Relaxed structures from a DFT study of interstitial C in Si3N4 (P63/m)

They can include metastable forms, forms that only their symmetry keeps from distorting, and reference structures, such as a clean host or a free molecule. Many lattices were held, and may come from another functional. Learned potentials proposed many of the starting structures, and made any amorphous part.

A supercell with the defect (1 C, 48 N and 36 Si atoms, net moment 2 μB), relaxed in r2SCAN:
85
Lattice="3.8027 -6.5865 -5.8122 3.8027 6.5865 -5.8122 7.6055 0 5.8122" pbc="T T T"
N 6.21 -2.081 -9.427
N 9.989 -0.201 -9.446
N 6.567 2.264 -9.417
Si 5.405 -1.526 -7.995
Si 10.025 -1.155 -7.996
N 5.25 0.205 -7.966
Si 7.4 2.703 -7.976
Si 7.809 -2.678 -6.541
N 6.229 -1.976 -6.537
N 10.018 -0.206 -6.535
Si 5.207 1.144 -6.516
Si 9.809 1.52 -6.54
N 6.593 2.184 -6.529
N 5.195 -4.558 -5.084
Si 3.587 -3.898 -5.086
N 3.802 -2.182 -5.084
N 8.61 -2.173 -5.086
N 11.372 -2.231 -5.092
Si 12.984 -1.672 -5.087
Si 5.397 -1.529 -5.082
Si 10.013 -1.166 -5.089
N 14.523 0.101 -5.089
N 5.235 0.195 -5.074
C 13.12 0.184 -5.086
N 8.978 1.971 -5.085
Si 7.393 2.684 -5.078
N 4.839 4.36 -5.084
N 7.601 4.398 -5.077
Si 6.207 5.43 -5.083
Si 6.006 -5.059 -3.636
N 7.607 -4.395 -3.631
N 10.387 -4.418 -3.638
Si 7.811 -2.678 -3.631
N 6.228 -1.978 -3.626
N 2.384 -0.207 -3.629
N 10.023 -0.206 -3.644
Si 5.195 1.143 -3.629
Si 12.802 1.205 -3.564
Si 9.811 1.518 -3.634
N 3.811 2.17 -3.631
N 6.589 2.173 -3.63
N 11.399 2.2 -3.626
Si 4.024 3.882 -3.63
N 10.029 4.614 -3.638
N 5.172 -4.614 -2.178
Si 11.204 -3.89 -2.196
N 3.805 -2.174 -2.157
N 8.621 -2.165 -2.184
N 11.414 -2.179 -2.199
Si 5.397 -1.517 -2.176
Si 10.03 -1.152 -2.182
Si 2.414 -1.147 -2.171
N 5.218 0.202 -2.18
N 8.975 1.954 -2.182
Si 7.395 2.669 -2.18
N 4.819 4.411 -2.178
N 7.6 4.388 -2.18
Si 9.196 5.052 -2.18
Si 8.995 -5.384 -0.795
N 10.368 -4.325 -0.755
N 7.595 -4.386 -0.734
Si 7.816 -2.664 -0.726
N 6.23 -1.971 -0.725
N 2.38 -0.2 -0.717
N 9.997 -0.208 -0.728
Si 5.175 1.15 -0.736
Si 2.2 1.527 -0.721
Si 9.822 1.515 -0.73
N 3.799 2.193 -0.733
N 6.582 2.161 -0.735
N 11.423 2.168 -0.728
Si 11.628 3.882 -0.727
N 10.008 4.502 -0.748
N 8.619 -2.168 0.727
Si 5.39 -1.52 0.724
Si 10.026 -1.152 0.729
N 5.209 0.203 0.713
N 8.981 1.966 0.724
Si 7.381 2.639 0.719
Si 7.813 -2.664 2.18
Si 5.183 1.148 2.161
Si 9.816 1.517 2.185
N 8.617 -2.171 3.637
N 5.227 0.199 3.607
N 8.972 1.965 3.633

A supercell with the defect (1 C, 48 N and 36 Si atoms, net moment 2 μB), relaxed in HSE06:
85
Lattice="3.8027 -6.5865 -5.8122 3.8027 6.5865 -5.8122 7.6055 0 5.8122" pbc="T T T"
N 6.212 -2.079 -9.427
N 9.991 -0.201 -9.446
N 6.567 2.262 -9.417
Si 5.404 -1.527 -7.996
Si 10.027 -1.154 -7.997
N 5.246 0.204 -7.965
Si 7.399 2.703 -7.976
Si 7.81 -2.679 -6.54
N 6.229 -1.976 -6.538
N 10.018 -0.205 -6.536
Si 5.206 1.143 -6.514
Si 9.808 1.521 -6.539
N 6.592 2.183 -6.53
N 5.194 -4.559 -5.082
Si 3.585 -3.9 -5.087
N 3.802 -2.184 -5.085
N 8.61 -2.174 -5.085
N 11.372 -2.231 -5.093
Si 12.985 -1.675 -5.087
Si 5.396 -1.532 -5.083
Si 10.012 -1.165 -5.09
N 14.515 0.11 -5.092
N 5.233 0.194 -5.073
C 13.122 0.184 -5.086
N 8.978 1.972 -5.084
Si 7.392 2.684 -5.079
N 4.84 4.363 -5.083
N 7.602 4.398 -5.078
Si 6.209 5.431 -5.084
Si 6.007 -5.058 -3.635
N 7.607 -4.396 -3.63
N 10.386 -4.419 -3.639
Si 7.812 -2.679 -3.63
N 6.228 -1.979 -3.627
N 2.385 -0.206 -3.63
N 10.022 -0.205 -3.645
Si 5.194 1.142 -3.628
Si 12.8 1.204 -3.561
Si 9.811 1.519 -3.633
N 3.812 2.17 -3.63
N 6.589 2.173 -3.63
N 11.399 2.2 -3.625
Si 4.026 3.881 -3.629
N 10.03 4.613 -3.639
N 5.172 -4.613 -2.177
Si 11.203 -3.89 -2.197
N 3.805 -2.175 -2.157
N 8.622 -2.166 -2.183
N 11.414 -2.178 -2.201
Si 5.398 -1.519 -2.176
Si 10.03 -1.151 -2.183
Si 2.416 -1.146 -2.172
N 5.218 0.201 -2.179
N 8.975 1.956 -2.181
Si 7.394 2.67 -2.181
N 4.821 4.411 -2.177
N 7.601 4.388 -2.181
Si 9.197 5.051 -2.181
Si 8.993 -5.384 -0.797
N 10.367 -4.327 -0.757
N 7.595 -4.386 -0.734
Si 7.818 -2.665 -0.726
N 6.231 -1.972 -0.725
N 2.382 -0.199 -0.719
N 9.997 -0.207 -0.729
Si 5.174 1.149 -0.735
Si 2.2 1.528 -0.72
Si 9.823 1.517 -0.729
N 3.799 2.193 -0.732
N 6.581 2.161 -0.736
N 11.423 2.168 -0.725
Si 11.63 3.882 -0.727
N 10.01 4.504 -0.749
N 8.62 -2.169 0.728
Si 5.391 -1.521 0.724
Si 10.027 -1.152 0.728
N 5.21 0.203 0.714
N 8.981 1.969 0.725
Si 7.38 2.64 0.718
Si 7.815 -2.666 2.181
Si 5.182 1.147 2.161
Si 9.817 1.519 2.185
N 8.619 -2.171 3.638
N 5.225 0.198 3.607
N 8.972 1.966 3.634

A supercell with the defect (1 C, 48 N and 36 Si atoms, net moment 2 μB), relaxed in PBEsol:
85
Lattice="3.8027 -6.5865 -5.8122 3.8027 6.5865 -5.8122 7.6055 0 5.8122" pbc="T T T"
N 6.221 -2.094 -9.425
N 9.996 -0.187 -9.445
N 6.545 2.263 -9.415
Si 5.411 -1.542 -7.995
Si 10.037 -1.142 -7.996
N 5.245 0.189 -7.966
Si 7.381 2.705 -7.975
Si 7.826 -2.68 -6.541
N 6.237 -1.988 -6.537
N 10.027 -0.191 -6.535
Si 5.196 1.129 -6.514
Si 9.799 1.535 -6.54
N 6.577 2.181 -6.528
N 5.19 -4.546 -5.084
Si 3.567 -3.914 -5.086
N 3.799 -2.194 -5.084
N 8.624 -2.169 -5.086
N 11.375 -2.225 -5.093
Si 12.999 -1.685 -5.086
Si 5.399 -1.552 -5.082
Si 10.023 -1.152 -5.089
N 14.523 0.119 -5.089
N 5.228 0.176 -5.073
C 13.131 0.175 -5.086
N 8.966 1.98 -5.086
Si 7.375 2.687 -5.078
N 4.854 4.365 -5.084
N 7.6 4.399 -5.076
Si 6.217 5.445 -5.084
Si 6.001 -5.045 -3.635
N 7.607 -4.395 -3.63
N 10.372 -4.419 -3.638
Si 7.827 -2.68 -3.63
N 6.236 -1.992 -3.625
N 2.391 -0.193 -3.631
N 10.032 -0.191 -3.644
Si 5.185 1.128 -3.63
Si 12.787 1.19 -3.562
Si 9.802 1.533 -3.635
N 3.812 2.17 -3.632
N 6.574 2.17 -3.629
N 11.396 2.201 -3.627
Si 4.042 3.881 -3.629
N 10.038 4.603 -3.638
N 5.159 -4.605 -2.179
Si 11.187 -3.888 -2.197
N 3.804 -2.175 -2.155
N 8.634 -2.16 -2.185
N 11.414 -2.179 -2.2
Si 5.404 -1.534 -2.175
Si 2.424 -1.133 -2.173
Si 10.04 -1.138 -2.182
N 5.215 0.188 -2.18
N 8.964 1.962 -2.181
Si 7.378 2.672 -2.18
N 4.834 4.416 -2.178
N 7.601 4.388 -2.18
Si 9.203 5.037 -2.18
Si 8.98 -5.399 -0.796
N 10.347 -4.326 -0.758
N 7.592 -4.385 -0.735
Si 7.833 -2.666 -0.727
N 6.239 -1.984 -0.724
N 2.387 -0.185 -0.718
N 10.004 -0.195 -0.727
Si 5.165 1.138 -0.736
Si 2.195 1.542 -0.722
Si 9.817 1.532 -0.73
N 3.799 2.193 -0.734
N 6.567 2.16 -0.735
N 11.424 2.168 -0.728
Si 11.646 3.881 -0.728
N 10.018 4.489 -0.75
N 8.632 -2.164 0.727
Si 5.396 -1.535 0.724
Si 10.038 -1.143 0.728
N 5.206 0.19 0.713
N 8.972 1.98 0.724
Si 7.366 2.646 0.718
Si 7.83 -2.666 2.18
Si 5.173 1.135 2.16
Si 9.811 1.534 2.184
N 8.631 -2.166 3.637
N 5.222 0.184 3.606
N 8.961 1.974 3.633

A supercell with the defect (1 C, 48 N and 36 Si atoms, net moment 2 μB), relaxed in RPBE:
85
Lattice="3.8027 -6.5865 -5.8122 3.8027 6.5865 -5.8122 7.6055 0 5.8122" pbc="T T T"
N 6.218 -2.095 -9.426
N 9.991 -0.189 -9.446
N 6.548 2.267 -9.416
Si 5.411 -1.539 -7.996
Si 10.033 -1.143 -7.997
N 5.253 0.191 -7.968
Si 7.384 2.704 -7.975
Si 7.823 -2.678 -6.541
N 6.238 -1.983 -6.538
N 10.022 -0.194 -6.536
Si 5.2 1.13 -6.516
Si 9.799 1.532 -6.541
N 6.581 2.179 -6.529
N 5.19 -4.544 -5.084
Si 3.57 -3.906 -5.086
N 3.8 -2.186 -5.084
N 8.618 -2.165 -5.086
N 11.373 -2.225 -5.093
Si 12.995 -1.682 -5.086
Si 5.401 -1.547 -5.082
Si 10.019 -1.152 -5.089
N 14.537 0.108 -5.089
N 5.236 0.18 -5.074
C 13.131 0.174 -5.086
N 8.965 1.975 -5.086
Si 7.378 2.685 -5.078
N 4.853 4.362 -5.084
N 7.602 4.399 -5.077
Si 6.216 5.442 -5.084
Si 6.001 -5.046 -3.636
N 7.608 -4.396 -3.629
N 10.376 -4.421 -3.638
Si 7.825 -2.678 -3.63
N 6.236 -1.987 -3.625
N 2.384 -0.195 -3.63
N 10.028 -0.193 -3.644
Si 5.188 1.129 -3.63
Si 12.792 1.191 -3.566
Si 9.803 1.529 -3.635
N 3.812 2.168 -3.631
N 6.578 2.168 -3.629
N 11.397 2.199 -3.629
Si 4.039 3.88 -3.63
N 10.038 4.606 -3.637
N 5.159 -4.61 -2.18
Si 11.189 -3.888 -2.196
N 3.804 -2.173 -2.155
N 8.63 -2.157 -2.184
N 11.414 -2.178 -2.2
Si 5.404 -1.531 -2.175
Si 2.421 -1.134 -2.172
Si 10.037 -1.139 -2.182
N 5.22 0.19 -2.18
N 8.963 1.957 -2.182
Si 7.381 2.671 -2.18
N 4.828 4.419 -2.179
N 7.6 4.388 -2.181
Si 9.203 5.039 -2.18
Si 8.985 -5.398 -0.793
N 10.349 -4.322 -0.756
N 7.593 -4.387 -0.733
Si 7.831 -2.666 -0.727
N 6.24 -1.98 -0.724
N 2.382 -0.187 -0.717
N 9.998 -0.196 -0.727
Si 5.168 1.139 -0.736
Si 2.195 1.54 -0.721
Si 9.816 1.529 -0.73
N 3.8 2.193 -0.733
N 6.571 2.158 -0.735
N 11.424 2.166 -0.729
Si 11.643 3.88 -0.728
N 10.015 4.487 -0.749
N 8.627 -2.161 0.727
Si 5.397 -1.533 0.725
Si 10.033 -1.141 0.729
N 5.211 0.192 0.714
N 8.971 1.974 0.724
Si 7.368 2.644 0.719
Si 7.828 -2.666 2.18
Si 5.177 1.136 2.162
Si 9.81 1.531 2.185
N 8.626 -2.162 3.638
N 5.229 0.186 3.609
N 8.959 1.968 3.635
